Relaxed point defects in RuSi (Pm-3m)

Each is one defect in a periodic cell, named by the atoms that it adds and removes. Nearby atoms may have rearranged, and its site needn't be the most stable one. Unless it was free, the lattice is the bulk crystal's, which may come from another functional.

Sb in place of one Ru atom (Ru31SbSi32), relaxed in r2SCAN:
64
Lattice="5.8268 -5.8268 -5.8268 5.8268 5.8268 -5.8268 5.8268 5.8268 5.8268" pbc="T T T"
Ru 8.735 0.002 -8.729
Si 7.279 -1.446 -7.274
Si 7.279 1.451 -7.274
Si 10.209 1.451 -7.274
Ru 5.831 -2.891 -5.825
Ru 5.831 0.002 -5.825
Ru 8.745 0.002 -5.825
Ru 5.831 2.896 -5.825
Ru 8.754 2.906 -5.826
Ru 11.657 2.916 -5.825
Si 4.382 -1.446 -4.377
Si 7.279 -1.446 -4.377
Si 4.382 1.451 -4.377
Si 7.279 1.451 -4.377
Si 10.209 1.451 -4.377
Si 10.209 4.381 -4.377
Si 13.106 4.38 -4.377
Si 4.291 -4.284 -4.285
Si 4.29 4.289 -4.285
Si 7.371 4.289 -4.285
Ru 2.917 -2.911 -2.912
Ru 5.83 -2.902 -2.902
Ru 2.927 0.002 -2.921
Ru 5.83 0.002 -2.912
Ru 8.734 0.002 -2.922
Ru 2.917 2.915 -2.912
Ru 5.83 2.906 -2.902
Ru 8.744 2.915 -2.912
Ru 11.657 2.925 -2.921
Ru 5.831 5.829 -2.892
Ru 8.754 5.829 -2.902
Ru 11.657 5.829 -2.912
Si 1.544 -1.538 -1.539
Si 1.544 1.543 -1.538
Si 10.117 1.543 -1.539
Si 4.382 -1.446 -1.447
Si 7.279 -1.446 -1.447
Si 4.382 1.451 -1.447
Si 7.279 1.451 -1.447
Si 4.382 4.381 -1.447
Si 7.279 4.38 -1.447
Si 10.209 4.38 -1.447
Si 7.279 7.277 -1.447
Si 10.209 7.277 -1.447
Sb 0.003 0.002 0.001
Ru 2.937 0.002 0.002
Ru 5.831 0.003 0.002
Ru 8.724 0.002 0.001
Ru 2.927 2.925 0.001
Ru 5.831 2.916 0.001
Ru 8.735 2.925 0.001
Ru 5.831 5.83 0.001
Ru 8.745 5.829 0.001
Ru 8.734 8.732 0.001
Si 4.382 1.451 1.45
Si 7.279 1.451 1.45
Si 4.382 4.381 1.45
Si 7.279 4.38 1.45
Si 7.279 7.277 1.45
Si 1.544 1.542 1.541
Ru 2.917 2.915 2.915
Ru 5.83 2.906 2.905
Ru 5.831 5.829 2.895
Si 4.29 4.288 4.288

Sb in place of one Si atom (Ru32SbSi31), relaxed in r2SCAN:
64
Lattice="5.8268 -5.8268 -5.8268 5.8268 5.8268 -5.8268 5.8268 5.8268 5.8268" pbc="T T T"
Si 7.283 1.457 -7.283
Si 10.189 1.457 -7.276
Ru 8.741 0.008 -5.828
Ru 8.741 2.906 -5.828
Ru 11.653 2.914 -5.819
Si 7.283 -1.394 -4.37
Si 4.37 1.457 -4.37
Si 7.283 1.457 -4.37
Si 10.197 1.457 -4.37
Si 7.283 4.307 -4.37
Si 10.205 4.362 -4.37
Si 13.11 4.37 -4.37
Ru 5.789 -2.875 -2.875
Ru 5.826 0.008 -2.913
Ru 8.741 0.008 -2.913
Ru 5.826 2.906 -2.913
Ru 8.741 2.906 -2.913
Ru 11.653 2.914 -2.921
Ru 5.789 5.789 -2.875
Ru 8.778 5.789 -2.875
Ru 11.661 5.826 -2.913
Ru 14.559 5.826 -2.913
Si 4.37 -1.457 -1.457
Si 4.378 1.457 -1.464
Si 7.283 1.457 -1.457
Si 10.189 1.457 -1.464
Si 4.37 4.37 -1.457
Si 10.197 4.37 -1.457
Si 13.11 4.378 -1.464
Si 7.283 -1.449 -1.449
Si 7.283 4.362 -1.449
Si 7.283 7.283 -1.394
Si 10.205 7.283 -1.449
Ru 2.951 -0.038 -0.038
Ru 5.834 -0.001 -0.001
Ru 8.733 -0.001 -0.001
Ru 5.834 2.914 -0.001
Ru 8.733 2.914 -0.001
Ru 2.951 2.951 -0.038
Ru 11.616 2.951 -0.038
Ru 5.826 5.826 0.008
Ru 8.741 5.826 0.008
Ru 11.653 5.834 -0.001
Ru 8.741 8.741 0.008
Ru 11.653 8.733 -0.001
Sb 1.457 1.457 1.457
Si 4.433 1.457 1.457
Si 7.283 1.457 1.457
Si 10.134 1.457 1.457
Si 4.378 4.378 1.457
Si 7.283 4.37 1.457
Si 10.189 4.378 1.457
Si 7.283 7.283 1.457
Si 10.189 10.189 1.457
Ru 5.834 2.914 2.914
Ru 8.733 2.914 2.914
Ru 5.826 5.826 2.906
Ru 8.741 5.826 2.906
Ru 8.741 8.741 2.906
Ru 2.951 2.951 2.951
Si 7.283 7.283 4.307
Si 4.37 4.37 4.37
Si 7.283 4.362 4.362
Ru 5.789 5.789 5.789
